Relaxed structures: RbKBrI

In RbKBrI, one I atom in 8 was replaced by S, Se or Te. All runs used one cell of 32 atoms, in which the atoms and the lattice relaxed.

RbKBrI (P4/mmm), relaxed in r2SCAN (VASP):
{"group": "P4/mmm", "cell": {"a": 4.948, "c": 7.115}, "sites": [["Br", "1b", 0, 0, 0.5], ["I", "1c", 0.5, 0.5, 0], ["K", "1a", 0, 0, 0], ["Rb", "1d", 0.5, 0.5, 0.5]]}

S substituting for I in RbKBrI (P4/mmm), 1 in 8, spin-polarized, relaxed in r2SCAN (VASP):
{"group": "I4/mmm", "cell": {"a": 13.93, "c": 14.13}, "sites": [["Br", "16n", 0, 0.2482, 0.2479], ["I", "2b", 0, 0, 0.5], ["I", "4c", 0, 0.5, 0], ["I", "8h", 0.2499, 0.2499, 0.5], ["K", "8i", 0, 0.2405, 0], ["K", "8j", 0, 0.2502, 0.5], ["Rb", "4d", 0, 0.5, 0.25], ["Rb", "4e", 0, 0, 0.242], ["Rb", "8f", 0.25, 0.25, 0.25], ["S", "2a", 0, 0, 0]]}

S substituting for I in RbKBrI (P4/mmm), 1 in 8, spin-polarized, relaxed in PBEsol (VASP):
{"group": "I4/mmm", "cell": {"a": 13.772, "c": 13.965}, "sites": [["Br", "16n", 0, 0.2481, 0.2478], ["I", "2b", 0, 0, 0.5], ["I", "4c", 0, 0.5, 0], ["I", "8h", 0.2498, 0.2498, 0.5], ["K", "8i", 0, 0.2397, 0], ["K", "8j", 0, 0.2505, 0.5], ["Rb", "4d", 0, 0.5, 0.25], ["Rb", "4e", 0, 0, 0.2423], ["Rb", "8f", 0.25, 0.25, 0.25], ["S", "2a", 0, 0, 0]]}

Se substituting for I in RbKBrI (P4/mmm), 1 in 8, spin-polarized, relaxed in r2SCAN (VASP):
{"group": "I4/mmm", "cell": {"a": 13.958, "c": 14.157}, "sites": [["Br", "16n", 0, 0.2486, 0.2487], ["I", "2b", 0, 0, 0.5], ["I", "4c", 0, 0.5, 0], ["I", "8h", 0.2496, 0.2496, 0.5], ["K", "8i", 0, 0.2445, 0], ["K", "8j", 0, 0.2502, 0.5], ["Rb", "4d", 0, 0.5, 0.25], ["Rb", "4e", 0, 0, 0.2454], ["Rb", "8f", 0.25, 0.25, 0.25], ["Se", "2a", 0, 0, 0]]}

Se substituting for I in RbKBrI (P4/mmm), 1 in 8, spin-polarized, relaxed in PBEsol (VASP):
{"group": "I4/mmm", "cell": {"a": 13.798, "c": 13.995}, "sites": [["Br", "16n", 0, 0.2485, 0.2485], ["I", "2b", 0, 0, 0.5], ["I", "4c", 0, 0.5, 0], ["I", "8h", 0.2494, 0.2494, 0.5], ["K", "8i", 0, 0.244, 0], ["K", "8j", 0, 0.2504, 0.5], ["Rb", "4d", 0, 0.5, 0.25], ["Rb", "4e", 0, 0, 0.2457], ["Rb", "8f", 0.25, 0.25, 0.25], ["Se", "2a", 0, 0, 0]]}

Te substituting for I in RbKBrI (P4/mmm), 1 in 8, spin-polarized, relaxed in r2SCAN (VASP):
{"group": "I4/mmm", "cell": {"a": 14.015, "c": 14.227}, "sites": [["Br", "16n", 0, 0.2493, 0.2502], ["I", "2b", 0, 0, 0.5], ["I", "4c", 0, 0.5, 0], ["I", "8h", 0.2489, 0.2489, 0.5], ["K", "8i", 0, 0.2513, 0], ["K", "8j", 0, 0.2501, 0.5], ["Rb", "4d", 0, 0.5, 0.25], ["Rb", "4e", 0, 0, 0.2514], ["Rb", "8f", 0.25, 0.25, 0.25], ["Te", "2a", 0, 0, 0]]}

Te substituting for I in RbKBrI (P4/mmm), 1 in 8, spin-polarized, relaxed in PBEsol (VASP):
{"group": "I4/mmm", "cell": {"a": 13.854, "c": 14.058}, "sites": [["Br", "16n", 0, 0.2491, 0.25], ["I", "2b", 0, 0, 0.5], ["I", "4c", 0, 0.5, 0], ["I", "8h", 0.2488, 0.2488, 0.5], ["K", "8i", 0, 0.2509, 0], ["K", "8j", 0, 0.2502, 0.5], ["Rb", "4d", 0, 0.5, 0.25], ["Rb", "4e", 0, 0, 0.2515], ["Rb", "8f", 0.25, 0.25, 0.25], ["Te", "2a", 0, 0, 0]]}
